Relaxed structures from a DFT study of these cases:
- tetrakis(dimethylamido)hafnium adsorbed on a full inhibitor layer of butanal (bound by butanal → C4H7O* + H*; 3.8 per nm²) on bare C54-TiSi2(001)
- the reaction Hf(NMe2)4 → C8H23HfN4* + H* (by C-H scission; Hf(NMe2)4 = tetrakis(dimethylamido)hafnium) at a full inhibitor layer of butanal (bound by butanal → C4H7O* + H*; 3.8 per nm²) on bare C54-TiSi2(001)
- the reaction [C4H7O]* + Hf(NMe2)4 → NMe2* + [C4H7O]Hf(NMe2)3* (Hf(NMe2)4 = tetrakis(dimethylamido)hafnium) at a full inhibitor layer of butanal (bound by butanal → C4H7O* + H*; 3.8 per nm²) on bare C54-TiSi2(001)
- tetrakis(dimethylamido)hafnium adsorbed on a full inhibitor layer of butanal (bound by butanal → C4H7O* + H*; 3.8 per nm²), less one molecule per cell, on bare C54-TiSi2(001)
- the reaction [C4H7O]* + Hf(NMe2)4 → NMe2* + [C4H7O]Hf(NMe2)3* (Hf(NMe2)4 = tetrakis(dimethylamido)hafnium) at a full inhibitor layer of butanal (bound by butanal → C4H7O* + H*; 3.8 per nm²), less one molecule per cell, on bare C54-TiSi2(001)
- the reaction Hf(NMe2)4 → C8H23HfN4* + H* (by C-H scission; Hf(NMe2)4 = tetrakis(dimethylamido)hafnium) at a full inhibitor layer of butanal (bound by butanal → C4H7O* + H*; 3.8 per nm²), less one molecule per cell, on bare C54-TiSi2(001)
- the reaction Hf(NMe2)4 → Hf(NMe2)3* + NMe2* (Hf(NMe2)4 = tetrakis(dimethylamido)hafnium) at a full inhibitor layer of butanal (bound by butanal → C4H7O* + H*; 3.8 per nm²), less one molecule per cell, on bare C54-TiSi2(001)

They can include metastable forms and reference structures, such as a clean host or a free molecule. Learned potentials proposed many of the starting structures, and made any amorphous part.

A slab (C32H72HfN4O6Si64Ti32), relaxed in r2SCAN+rVV10 with the first 48 atoms held:
211
Lattice="12.5473 0 0 -1.763 12.492 0 0 0 30" pbc="T T F"
Si 4.962 0.254 6
Ti 2.242 0.781 6
Si 12.07 1.307 6
Si 9.447 1.816 6
Ti 6.727 2.342 6
Si 4.008 2.869 6
Si 1.384 3.377 6
Ti 11.212 3.904 6
Si 8.493 4.43 6
Si 5.869 4.939 6
Ti 3.15 5.465 6
Si 0.43 5.992 6
Si 10.354 6.5 6
Ti 7.634 7.027 6
Si 4.915 7.553 6
Si 2.292 8.062 6
Ti -0.428 8.588 6
Si 9.4 9.115 6
Si 6.776 9.623 6
Ti 4.057 10.15 6
Si 1.338 10.676 6
Si -1.286 11.184 6
Ti 8.542 11.711 6
Si 5.822 12.238 6
Ti 0 0 8.127
Si 9.828 0.527 8.127
Si 7.204 1.035 8.127
Ti 4.485 1.562 8.127
Si 1.765 2.088 8.127
Si 11.689 2.596 8.127
Ti 8.97 3.123 8.127
Si 6.25 3.65 8.127
Si 3.627 4.158 8.127
Ti 0.907 4.684 8.127
Si 10.735 5.211 8.127
Si 8.112 5.719 8.127
Ti 5.392 6.246 8.127
Si 2.673 6.773 8.127
Si 0.049 7.281 8.127
Ti 9.877 7.808 8.127
Si 7.158 8.334 8.127
Si 4.534 8.842 8.127
Ti 1.815 9.369 8.127
Si -0.905 9.896 8.127
Si 9.019 10.404 8.127
Ti 6.299 10.931 8.127
Si 3.58 11.457 8.127
Si 0.956 11.965 8.127
Si -0.012 3.694 10.218
Ti 7.168 4.665 10.23
Si 9.878 11.453 10.249
Ti 6.258 0.008 10.333
Si 3.593 0.554 10.274
Si 0.891 1.031 10.263
Ti 10.79 1.562 10.271
Si 8.083 2.131 10.309
Si 5.386 2.602 10.326
Si 9.853 4.167 10.256
Si 4.449 5.21 10.261
Si 1.865 5.728 10.3
Ti 11.656 6.282 10.331
Si 8.95 6.745 10.278
Si 6.311 7.229 10.26
Ti 3.604 7.772 10.25
Si 0.892 8.363 10.25
Si 10.781 8.81 10.274
Ti 8.074 9.319 10.333
Si 5.398 9.895 10.273
Si 2.729 10.35 10.288
Ti 0.008 10.974 10.27
Si 7.171 11.965 10.331
Ti 2.668 3.193 10.371
Si 11.146 0.097 12.309
Ti 0.562 2.455 12.291
Si 10.629 3.1 12.301
Si -0.136 4.923 12.286
Si 6.829 5.951 12.306
Si 3.357 9.094 12.302
Si 0.257 9.614 12.28
Si 5.911 1.401 12.428
Si 3.103 1.734 12.361
Si 7.456 3.36 12.425
Si 3.94 6.446 12.429
Ti 5.886 8.56 12.391
Ti 10.274 10.174 12.399
Si 7.695 10.76 12.399
Si 4.751 11.055 12.4
Ti 2.216 11.655 12.398
Si -0.295 12.459 12.384
Ti 8.584 0.885 12.534
Ti 4.947 3.967 12.496
Ti 9.437 5.431 12.47
Ti 1.411 7.182 12.456
Si 11.433 7.705 12.531
Si 8.42 7.933 12.451
Si 2.226 4.596 12.816
H 4.953 7.305 13.413
O 9.688 2.333 13.531
H 6.016 5.217 13.492
H 3.633 11.386 13.529
H 2.855 6.924 13.57
H 7.36 8.327 13.601
O 1.22 10.195 13.578
C 8.865 3.569 13.687
H -0.051 7.124 13.663
C 9.915 7.472 13.709
C 2.061 8.96 13.7
C 6.205 11.077 13.695
C -1.708 12.158 13.67
C 4.482 1.734 13.762
O 10.082 6.101 14.092
O 10.83 10.802 14.08
O 6.397 12.425 14.111
O 4.727 3.019 14.419
H 1.623 2.326 14.455
H 0.223 3.479 14.519
H 1.763 12.353 14.462
H 12.18 1.562 14.609
H 5.974 9.114 14.647
N 2.156 4.345 14.733
H 9.337 9.271 14.778
C 12.364 0.526 14.91
C 4.096 0.726 14.852
C 1.227 3.239 14.924
C 5.946 10.189 14.918
H 7.947 5.755 15.034
H 4.566 6.35 15.044
C 9.644 8.247 14.999
H 10.273 0.105 15.105
H 0.588 5.758 15.07
C 2.565 8.947 15.118
C 8.936 3.854 15.169
H 3.341 8.188 15.192
H 4.065 12.028 15.16
H 3.064 9.907 15.314
H 4.927 10.355 15.279
H 9.987 4.105 15.375
H 2.228 6.346 15.41
H -0.932 8.877 15.43
H 0.723 0.505 15.533
H 3.317 1.213 15.471
C 1.574 5.481 15.469
H 8.79 7.763 15.49
C 11.164 0.09 15.737
C 5.223 0.226 15.738
H 8.763 2.903 15.688
H 7.93 10.273 15.721
C 8.065 4.95 15.76
H 6.115 6.633 15.832
C 10.846 8.284 15.923
H 5.88 1.053 15.964
H 1.074 3.012 15.98
H 7.058 4.575 15.969
C 5.033 6.548 16.011
H 11.241 7.27 16.038
H 0.871 7.917 15.956
H 9.551 11.548 16.047
C 6.91 10.427 16.071
C 1.531 8.741 16.223
H 7.016 2.526 16.341
H 0.893 9.627 16.289
H 6.836 11.482 16.346
Hf 4.124 3.663 16.376
H 4.689 7.526 16.366
H 1.447 5.209 16.518
H 10.898 2.029 16.683
H 9.701 5.876 16.807
H 2.198 11.314 16.813
N 4.699 5.509 16.946
C 10.937 0.97 16.957
C 8.697 5.51 17.028
C 2.969 12.06 17.016
H 6.812 8.494 17.056
H 2.303 1.274 17.228
H 10.168 9.912 17.186
C 10.529 8.885 17.284
C 6.638 9.548 17.282
H 9.991 0.724 17.445
C 6.793 2.41 17.4
H 8.122 6.341 17.441
H 2.71 7.494 17.544
H 3.79 11.558 17.535
C 2.188 8.454 17.568
H 5.602 9.646 17.622
H 4.315 0.309 17.697
H 11.73 0.84 17.696
H 7.063 1.379 17.683
N 5.401 2.692 17.681
N 2.592 3.315 17.701
H 8.785 4.746 17.805
H 9.758 8.31 17.804
H 2.921 9.222 17.83
H -1.131 8.907 17.921
C 2.003 2.02 17.967
H 0.905 2.07 17.956
H 7.461 3.08 17.96
H 7.29 9.819 18.114
C 5.173 5.818 18.283
H 6.268 5.849 18.33
H 1.451 8.411 18.373
H 2.521 5.26 18.511
H 0.996 4.361 18.619
H 4.8 6.802 18.602
C 2.094 4.271 18.673
H 2.294 1.631 18.956
H 4.829 5.078 19.004
C 5.181 2.446 19.093
H 5.404 1.4 19.358
H 4.157 2.665 19.382
H 5.849 3.068 19.711
H 2.33 3.961 19.704

A slab (C28H64HfN4O5Si64Ti32), relaxed in r2SCAN+rVV10 with the first 48 atoms held:
198
Lattice="12.5473 0 0 -1.763 12.492 0 0 0 30" pbc="T T F"
Si 4.962 0.254 6
Ti 2.242 0.781 6
Si 12.07 1.307 6
Si 9.447 1.816 6
Ti 6.727 2.342 6
Si 4.008 2.869 6
Si 1.384 3.377 6
Ti 11.212 3.904 6
Si 8.493 4.43 6
Si 5.869 4.939 6
Ti 3.15 5.465 6
Si 0.43 5.992 6
Si 10.354 6.5 6
Ti 7.634 7.027 6
Si 4.915 7.553 6
Si 2.292 8.062 6
Ti -0.428 8.588 6
Si 9.4 9.115 6
Si 6.776 9.623 6
Ti 4.057 10.15 6
Si 1.338 10.676 6
Si -1.286 11.184 6
Ti 8.542 11.711 6
Si 5.822 12.238 6
Ti 0 0 8.127
Si 9.828 0.527 8.127
Si 7.204 1.035 8.127
Ti 4.485 1.562 8.127
Si 1.765 2.088 8.127
Si 11.689 2.596 8.127
Ti 8.97 3.123 8.127
Si 6.25 3.65 8.127
Si 3.627 4.158 8.127
Ti 0.907 4.684 8.127
Si 10.735 5.211 8.127
Si 8.112 5.719 8.127
Ti 5.392 6.246 8.127
Si 2.673 6.773 8.127
Si 0.049 7.281 8.127
Ti 9.877 7.808 8.127
Si 7.158 8.334 8.127
Si 4.534 8.842 8.127
Ti 1.815 9.369 8.127
Si -0.905 9.896 8.127
Si 9.019 10.404 8.127
Ti 6.299 10.931 8.127
Si 3.58 11.457 8.127
Si 0.956 11.965 8.127
Ti 2.7 3.114 10.226
Si -0.011 3.671 10.224
Ti 7.182 4.708 10.212
Si 4.458 5.219 10.226
Si 8.931 6.784 10.246
Si 10.78 8.829 10.244
Ti 6.25 0.005 10.35
Si 3.596 0.549 10.319
Si 0.909 1.03 10.261
Ti 10.787 1.595 10.292
Si 8.065 2.143 10.297
Si 5.393 2.612 10.308
Si 9.858 4.177 10.284
Si 1.879 5.697 10.294
Ti 11.653 6.254 10.32
Si 6.318 7.227 10.293
Ti 3.609 7.76 10.288
Si 0.909 8.328 10.283
Ti 8.045 9.366 10.304
Si 5.372 9.922 10.298
Si 2.718 10.344 10.323
Ti 0.004 10.931 10.294
Si 9.87 11.473 10.288
Si 7.164 11.994 10.328
Si 11.12 0.168 12.34
Ti 0.532 2.42 12.312
Si 2.234 4.38 12.328
Si 5.905 1.43 12.413
Si 3.025 1.798 12.402
Si 10.61 3.142 12.361
Si 7.412 3.428 12.357
Ti 9.35 5.478 12.415
Si 6.696 5.964 12.362
Si 11.027 7.668 12.363
Si 8.472 7.998 12.437
Ti 5.874 8.579 12.419
Si 3.349 9.081 12.363
Si 0.222 9.453 12.351
Si 7.698 10.797 12.373
Si -0.295 12.418 12.351
Ti 8.58 0.932 12.541
Ti 4.863 3.993 12.502
Si -0.197 4.957 12.453
Si 4.097 6.488 12.508
Ti 1.42 7.094 12.451
Ti 10.255 10.139 12.453
Si 4.724 11.074 12.481
Ti 2.206 11.637 12.467
O 9.601 2.483 13.588
H 2.885 6.714 13.577
H 4.778 7.622 13.597
H 7.486 8.352 13.639
O 1.207 10.13 13.589
C 10.8 12.316 13.643
C 4.488 1.893 13.725
C 8.758 3.725 13.673
H 0.212 5.932 13.674
C 2.007 8.854 13.722
C 6.246 11.122 13.696
H 3.649 11.468 13.66
O 10.631 10.973 14.099
O 6.443 12.473 14.115
O 4.767 3.216 14.198
H 0.107 1.854 14.42
H 10.281 5.937 14.574
H 3.829 0.019 14.657
H 5.903 9.198 14.693
C 0.128 0.807 14.806
C 4.182 1.029 14.947
C 6.144 10.251 14.944
C 8.363 3.928 15.116
H 7.503 4.606 15.145
H 8.268 10.022 15.147
H 1.932 3.259 15.21
H 3.27 8.064 15.238
C 2.382 8.7 15.177
H 1.109 0.7 15.286
H -0.514 8.997 15.27
H 6.202 0.45 15.401
H 10.613 0.514 15.356
H 3.328 1.489 15.463
H 8.019 2.964 15.521
H 5.282 10.596 15.535
H 2.206 4.954 15.606
C 9.862 5.907 15.596
H 5.074 6.584 15.596
H 9.003 6.583 15.626
H 2.68 9.692 15.555
H 1.045 7.116 15.748
C 7.416 10.299 15.779
C 11.566 0.708 15.859
C 5.346 0.898 15.917
H 10.359 3.836 15.927
C 1.727 4.038 15.964
H 0.635 4.209 15.967
C 9.483 4.491 15.991
H 5.18 4.885 16.057
C 1.304 8.122 16.1
H 7.581 11.337 16.069
H 5.649 1.905 16.215
H 10.652 6.325 16.224
C 0.044 8.97 16.208
H 11.462 1.684 16.344
C 5.315 5.909 16.433
H 0.285 10.007 16.463
H 10.174 11.152 16.472
H 6.387 6.044 16.657
H 7.197 8.365 16.73
H 2.859 11.573 16.863
C 10.085 12.142 16.919
H 9.158 4.477 17.037
H -0.625 8.582 16.981
C 7.371 9.409 17.007
C 4.967 0.081 17.144
H 1.751 7.994 17.093
H 1.816 1.595 17.155
N 2.219 3.679 17.268
H 4.391 8.255 17.312
H -1.527 12.358 17.442
N 4.478 6.159 17.588
H 8.311 9.457 17.56
H 4.164 0.567 17.703
H 6.566 9.707 17.683
H 9.287 12.118 17.665
C 1.612 2.473 17.785
H 4.054 12.453 17.819
H 0.517 2.568 17.868
H 6.627 3.923 17.901
C 4.593 7.507 18.095
H 6.755 2.225 18.375
Hf 3.622 4.547 18.461
H 5.601 7.714 18.481
C 6.451 3.224 18.724
H 1.992 2.242 18.788
H 3.879 7.667 18.905
N 5.067 3.254 19.143
H 0.633 4.927 19.404
H 7.133 3.499 19.545
H 5.027 1.284 19.936
N 2.594 5.162 20.095
C 4.826 2.326 20.228
C 1.165 5.236 20.306
H 3.787 2.382 20.566
H 0.846 6.259 20.553
H 5.464 2.547 21.099
H 0.842 4.588 21.135
H 4.42 5.484 21.086
C 3.343 5.553 21.273
H 3.122 6.589 21.572
H 3.116 4.907 22.135

A slab (C28H64HfN4O5Si64Ti32), relaxed in r2SCAN+rVV10 with the first 48 atoms held:
198
Lattice="12.5473 0 0 -1.763 12.492 0 0 0 30" pbc="T T F"
Si 4.962 0.254 6
Ti 2.242 0.781 6
Si 12.07 1.307 6
Si 9.447 1.816 6
Ti 6.727 2.342 6
Si 4.008 2.869 6
Si 1.384 3.377 6
Ti 11.212 3.904 6
Si 8.493 4.43 6
Si 5.869 4.939 6
Ti 3.15 5.465 6
Si 0.43 5.992 6
Si 10.354 6.5 6
Ti 7.634 7.027 6
Si 4.915 7.553 6
Si 2.292 8.062 6
Ti -0.428 8.588 6
Si 9.4 9.115 6
Si 6.776 9.623 6
Ti 4.057 10.15 6
Si 1.338 10.676 6
Si -1.286 11.184 6
Ti 8.542 11.711 6
Si 5.822 12.238 6
Ti 0 0 8.127
Si 9.828 0.527 8.127
Si 7.204 1.035 8.127
Ti 4.485 1.562 8.127
Si 1.765 2.088 8.127
Si 11.689 2.596 8.127
Ti 8.97 3.123 8.127
Si 6.25 3.65 8.127
Si 3.627 4.158 8.127
Ti 0.907 4.684 8.127
Si 10.735 5.211 8.127
Si 8.112 5.719 8.127
Ti 5.392 6.246 8.127
Si 2.673 6.773 8.127
Si 0.049 7.281 8.127
Ti 9.877 7.808 8.127
Si 7.158 8.334 8.127
Si 4.534 8.842 8.127
Ti 1.815 9.369 8.127
Si -0.905 9.896 8.127
Si 9.019 10.404 8.127
Ti 6.299 10.931 8.127
Si 3.58 11.457 8.127
Si 0.956 11.965 8.127
Ti 2.701 3.116 10.226
Si -0.009 3.667 10.225
Ti 7.182 4.71 10.213
Si 4.457 5.218 10.225
Si 8.928 6.787 10.245
Si 10.779 8.833 10.243
Ti 6.249 0.01 10.343
Si 3.592 0.555 10.32
Si 0.912 1.028 10.266
Ti 10.788 1.591 10.295
Si 8.068 2.143 10.3
Si 5.393 2.613 10.308
Si 9.857 4.177 10.28
Si 1.88 5.692 10.296
Ti 11.652 6.252 10.319
Si 6.316 7.227 10.294
Ti 3.604 7.762 10.286
Si 0.906 8.331 10.278
Ti 8.043 9.365 10.302
Si 5.37 9.922 10.293
Si 2.717 10.347 10.323
Ti 0.004 10.934 10.298
Si 9.869 11.47 10.29
Si 7.167 11.988 10.331
Si 11.128 0.162 12.347
Ti 0.523 2.417 12.32
Si 2.232 4.366 12.341
Si 5.903 1.431 12.413
Si 3.02 1.813 12.411
Si 10.603 3.145 12.358
Si 7.408 3.427 12.357
Si -0.194 4.955 12.45
Ti 9.353 5.48 12.41
Si 6.699 5.967 12.366
Ti 1.417 7.094 12.438
Si 11.03 7.669 12.356
Si 8.474 8.005 12.441
Ti 5.872 8.586 12.418
Si 3.356 9.087 12.362
Si 0.229 9.448 12.354
Si 7.704 10.784 12.381
Si -0.288 12.423 12.364
Ti 8.574 0.918 12.544
Ti 4.864 3.994 12.503
Si 4.093 6.487 12.495
Ti 10.261 10.138 12.459
Si 4.73 11.087 12.46
Ti 2.211 11.643 12.464
O 9.594 2.476 13.579
H 2.881 6.714 13.559
H 4.755 7.633 13.576
H 7.493 8.365 13.643
O 1.21 10.139 13.586
H 3.658 11.478 13.648
C 4.489 1.903 13.727
C 8.758 3.72 13.664
H 0.22 5.933 13.667
C 2.012 8.862 13.708
C 6.243 11.115 13.691
C -1.732 12.299 13.655
O 10.662 10.948 14.104
O 6.463 12.455 14.129
O 4.777 3.225 14.2
H 0.168 1.812 14.542
H 10.303 5.952 14.51
H 5.792 9.182 14.597
H 3.86 0.019 14.658
C 0.092 0.744 14.86
C 4.179 1.04 14.949
C 6.044 10.216 14.907
C 8.393 3.936 15.112
H 10.528 0.9 15.228
H 7.532 4.611 15.153
C 2.297 8.685 15.178
H 3.076 7.928 15.317
H 8.151 10.392 15.333
H 1.017 0.547 15.42
H 6.213 0.532 15.428
H 3.303 1.478 15.446
H 2.063 3.777 15.387
H 5.137 10.553 15.43
H 8.063 2.975 15.533
C 9.89 5.928 15.536
H 5.24 6.878 15.452
H 9.024 6.595 15.564
H 0.676 7.35 15.615
H 2.704 9.633 15.57
H 2.436 5.47 15.739
C 11.428 0.601 15.774
H 0.276 9.048 15.819
C 5.335 0.945 15.936
H 10.413 3.864 15.854
C 9.535 4.511 15.949
C 7.228 10.178 15.882
H 5.427 5.212 15.996
C 1.06 8.304 15.994
H 9.555 12.03 15.996
H 5.595 1.963 16.241
C 1.974 4.568 16.152
H 10.681 6.364 16.15
H 0.898 4.774 16.285
C 5.609 6.258 16.285
H 6.701 6.405 16.339
H 7.335 9.163 16.277
H 6.937 12.176 16.665
H 11.761 2.445 16.872
H 2.945 11.578 16.871
H 9.251 4.497 17.006
C 7.059 11.158 17.037
C 11.551 1.39 17.066
H 4.726 8.645 17.139
C 4.979 0.108 17.156
H 2.066 2.142 17.25
N 2.606 4.19 17.39
N 4.95 6.581 17.531
C 1.364 8.191 17.481
H 10.628 1.337 17.647
H 6.968 4.166 17.645
H 6.173 10.905 17.627
H 4.13 0.538 17.695
H 12.363 1.006 17.688
H 2.132 7.433 17.667
H 7.922 11.136 17.706
H 5.818 0.047 17.851
C 5.112 7.963 17.913
H 1.734 9.139 17.881
C 2.033 2.989 17.954
H 7.018 2.461 18.112
H 0.475 7.914 18.052
H 6.17 8.222 18.072
H 0.98 3.132 18.24
C 6.836 3.481 18.488
Hf 4.109 5.007 18.488
H 4.569 8.168 18.837
H 2.576 2.679 18.856
N 5.518 3.623 19.062
H 7.63 3.699 19.221
H 1.195 5.441 19.687
H 5.381 1.659 19.855
C 5.322 2.712 20.17
N 3.215 5.685 20.172
C 1.815 5.796 20.512
H 4.344 2.867 20.634
H 1.532 6.838 20.722
H 6.082 2.858 20.954
H 5.134 6.027 20.963
C 4.08 6.135 21.244
H 1.566 5.206 21.408
H 3.91 7.194 21.489
H 3.927 5.555 22.166

A slab (C28H64HfN4O5Si64Ti32), relaxed in r2SCAN+rVV10 with the first 48 atoms held:
198
Lattice="12.5473 0 0 -1.763 12.492 0 0 0 30" pbc="T T F"
Si 4.962 0.254 6
Ti 2.242 0.781 6
Si 12.07 1.307 6
Si 9.447 1.816 6
Ti 6.727 2.342 6
Si 4.008 2.869 6
Si 1.384 3.377 6
Ti 11.212 3.904 6
Si 8.493 4.43 6
Si 5.869 4.939 6
Ti 3.15 5.465 6
Si 0.43 5.992 6
Si 10.354 6.5 6
Ti 7.634 7.027 6
Si 4.915 7.553 6
Si 2.292 8.062 6
Ti -0.428 8.588 6
Si 9.4 9.115 6
Si 6.776 9.623 6
Ti 4.057 10.15 6
Si 1.338 10.676 6
Si -1.286 11.184 6
Ti 8.542 11.711 6
Si 5.822 12.238 6
Ti 0 0 8.127
Si 9.828 0.527 8.127
Si 7.204 1.035 8.127
Ti 4.485 1.562 8.127
Si 1.765 2.088 8.127
Si 11.689 2.596 8.127
Ti 8.97 3.123 8.127
Si 6.25 3.65 8.127
Si 3.627 4.158 8.127
Ti 0.907 4.684 8.127
Si 10.735 5.211 8.127
Si 8.112 5.719 8.127
Ti 5.392 6.246 8.127
Si 2.673 6.773 8.127
Si 0.049 7.281 8.127
Ti 9.877 7.808 8.127
Si 7.158 8.334 8.127
Si 4.534 8.842 8.127
Ti 1.815 9.369 8.127
Si -0.905 9.896 8.127
Si 9.019 10.404 8.127
Ti 6.299 10.931 8.127
Si 3.58 11.457 8.127
Si 0.956 11.965 8.127
Ti 2.711 3.101 10.243
Ti 7.185 4.7 10.206
Si 4.462 5.23 10.22
Si 1.846 5.739 10.24
Si 8.939 6.783 10.233
Si 10.794 8.799 10.239
Si 3.585 0.525 10.303
Si 0.909 1.052 10.328
Ti 10.785 1.573 10.309
Si 8.069 2.136 10.301
Si 5.395 2.6 10.31
Si 0.01 3.654 10.264
Si 9.873 4.18 10.261
Ti 11.655 6.257 10.275
Si 6.322 7.235 10.265
Ti 3.624 7.768 10.285
Si 0.914 8.329 10.28
Ti 8.052 9.365 10.31
Si 5.375 9.929 10.301
Si 2.717 10.34 10.322
Ti -0.01 10.942 10.326
Si 9.856 11.495 10.296
Si 7.173 11.997 10.331
Ti 6.256 0.006 10.354
Si 2.249 4.512 12.218
Si 10.59 3.106 12.307
Si 6.678 5.972 12.313
Si 0.191 9.415 12.35
Si 11.191 0.122 12.445
Si 5.921 1.428 12.425
Si 3.059 1.712 12.376
Si 7.385 3.452 12.375
Si -0.317 5.053 12.416
Ti 9.341 5.466 12.378
Ti 1.424 7.076 12.446
Si 11.036 7.584 12.367
Si 8.437 7.95 12.427
Ti 5.863 8.556 12.406
Si 3.355 9.085 12.361
Ti 10.214 10.081 12.39
Si 7.673 10.803 12.383
Ti 8.594 0.932 12.537
Ti 4.845 3.994 12.463
Si 4.097 6.487 12.514
Si 4.732 11.091 12.493
Ti 2.183 11.616 12.457
Si -0.355 12.385 12.486
Ti 0.574 2.552 12.593
O 9.544 2.548 13.578
H 2.869 6.717 13.591
H 4.782 7.62 13.625
H 7.448 8.351 13.635
O 1.188 10.106 13.572
C 4.492 1.877 13.724
C 8.709 3.815 13.715
H 0.175 5.951 13.673
C 2.017 8.845 13.709
C 6.246 11.166 13.726
H 3.631 11.463 13.658
C -1.668 11.925 13.842
O 10.719 10.551 14.114
O 8.232 0.017 14.152
O 4.732 3.216 14.173
N 0.622 3.148 14.585
H 5.817 9.258 14.704
H 2.169 12.481 14.679
H 2.666 3.636 14.835
H 11.124 2.758 14.886
C 4.207 1.023 14.958
H 0.31 1.166 15.041
H 6.351 4.701 15.015
C 6.096 10.296 14.97
C 0 0.138 15.187
C 8.31 3.89 15.167
H 7.594 5.927 15.166
C 2.364 8.759 15.173
C 11.989 3.258 15.325
C 1.704 3.764 15.328
H 3.156 8.019 15.325
H 8.184 9.885 15.283
H 6.258 0.585 15.428
H 11.702 4.372 15.412
H 10.11 6.249 15.433
H 11.503 0.128 15.532
H 3.313 1.424 15.454
H 7.967 2.903 15.513
H 1.53 4.85 15.453
C 7.278 4.946 15.539
H 2.778 9.733 15.484
H 5.237 10.678 15.541
H 9.236 4.089 15.772
H 0.33 9.088 15.789
H -0.002 11.521 15.775
C 5.371 0.973 15.941
H 0.839 7.41 15.863
C 7.333 10.267 15.858
H 10.765 7.742 16.101
C 1.166 8.438 16.068
H 7.586 11.297 16.128
H 5.605 2.001 16.236
H 1.78 3.329 16.34
C 10.079 6.91 16.31
C -0.869 11.982 16.262
H -0.393 2.814 16.36
H 9.061 7.315 16.376
H 10.565 10.145 16.515
H 6.886 8.389 16.847
H 1.291 0.286 16.906
H 9.907 1.58 16.88
H 3.072 11.584 16.876
C 7.004 5.013 17.034
C 7.12 9.427 17.109
C 10.959 10.956 17.128
C 5.052 0.125 17.164
H 6.216 5.737 17.25
H 6.675 4.04 17.411
Hf 10.947 4.26 17.423
N 10.457 6.202 17.528
C 1.497 8.619 17.543
H 8.305 1.642 17.605
H 7.896 5.305 17.596
H 4.175 0.506 17.695
H 8.012 9.419 17.74
H 6.287 9.809 17.705
H 10.115 11.416 17.652
C 9.376 1.744 17.826
H 0.745 5.932 17.815
H 2.345 7.993 17.838
H 1.768 9.657 17.752
H 5.887 0.102 17.867
H -0.918 10.532 17.881
H 0.653 8.362 18.186
N 9.68 3.051 18.387
H 1.94 4.77 18.41
H 9.662 0.934 18.511
H 10.971 7.982 18.536
C 0.964 5.228 18.621
N -0.08 4.221 18.73
C 10.395 7.06 18.693
H 9.36 7.357 18.914
H 7.86 3.287 19.432
H 1.129 2.751 19.638
C 8.944 3.324 19.602
H 1.057 5.803 19.552
H 10.799 6.546 19.568
C 0.185 3.288 19.806
H 11.929 2.555 19.881
H 9.19 4.317 19.984
H 9.184 2.59 20.384
H 0.275 3.811 20.768
